Relaxed point defects in Y12ZrPd12Sn11 (Amm2)

Each is one defect in a periodic cell, named by the atoms that it adds and removes. Nearby atoms may have rearranged, and its site needn't be the most stable one. Unless it was free, the lattice is the bulk crystal's, which may come from another functional.

One interstitial H atom (HPd24Sn22Y24Zr2, net moment 2.5 μB), relaxed in r2SCAN with the lattice free:
73
Lattice="0 0 15.0684 -7.9933 0 -15.0684 0 -13.0826 7.5342" pbc="T T T"
Y -6.016 -0.017 -10.565
Pd -6 -0.017 -7.547
Y -5.998 -6.568 -6.855
Y -5.999 -2.676 -6.01
Sn -4 -0.017 -5.62
Pd -6 -6.581 -3.79
Pd -4 -2.216 -3.815
Y -5.981 -0.017 -3.101
Y -2.018 -0.017 -3.101
Y -5.978 -3.972 -2.292
Y -6.004 -9.226 -2.242
Sn -4 -6.605 -1.846
Sn -4 -11.404 -0.96
Sn -4 -1.799 -1.022
Pd -4 -8.737 -0.013
Pd -4 -4.427 -0.002
Pd -5.875 -0.017 0.007
Pd -2.124 -0.017 0.007
Y -5.998 -6.548 0.679
Y -2.001 -6.548 0.679
Y -5.999 -10.44 1.524
Y -5.951 -2.686 1.565
Y -2.049 -2.686 1.565
Sn -0.003 -0.017 1.829
Sn -4 -0.017 2.059
Sn -4 -8.214 2.746
Sn -4 -4.879 2.794
Pd -4 -10.9 3.719
Pd -6 -6.534 3.744
Pd -1.999 -6.534 3.744
Pd -4 -2.212 3.796
Pd -0.003 -2.18 3.75
Y -1.983 -0.017 4.503
Y -5.978 -9.144 5.242
Y -2.022 -9.144 5.242
Y -6.004 -3.89 5.292
Y -1.995 -3.89 5.292
Sn -4 -6.51 5.688
Sn -0.003 -6.533 5.687
Sn -4 -11.317 6.512
Sn -4 -1.712 6.575
Sn -0.003 -1.708 6.57
Pd -0.003 -8.851 7.461
Pd -4 -8.688 7.532
Pd -4 -4.379 7.521
Pd -0.003 -4.375 7.513
Pd -2 -0.017 7.522
Y -2.001 -6.568 8.214
Y -5.951 -10.429 9.099
Y -2.049 -10.429 9.099
Y -2.001 -2.676 9.058
Sn -0.003 -0.017 9.469
Sn -4 -8.237 10.329
Sn -0.003 -8.244 10.279
Sn -4 -4.901 10.28
Sn -0.003 -4.9 10.284
Pd -4 -10.903 11.33
Pd -0.003 -10.936 11.284
Pd -1.999 -6.581 11.278
Pd -0.003 -2.274 11.331
Y -1.995 -9.226 12.826
Y -2.022 -3.972 12.776
H -0.003 -0.017 12.93
Sn -0.003 -6.583 13.221
Sn -0.003 -11.408 14.105
Zr -0.003 -1.629 14.132
Pd -0.003 -8.741 15.048
Pd -0.003 -4.264 14.995
Y -2.001 -10.44 16.592
Sn -0.003 -8.216 17.818
Sn -0.003 -4.871 17.813
Pd -0.003 -10.842 18.865
Zr -0.003 -11.487 21.666
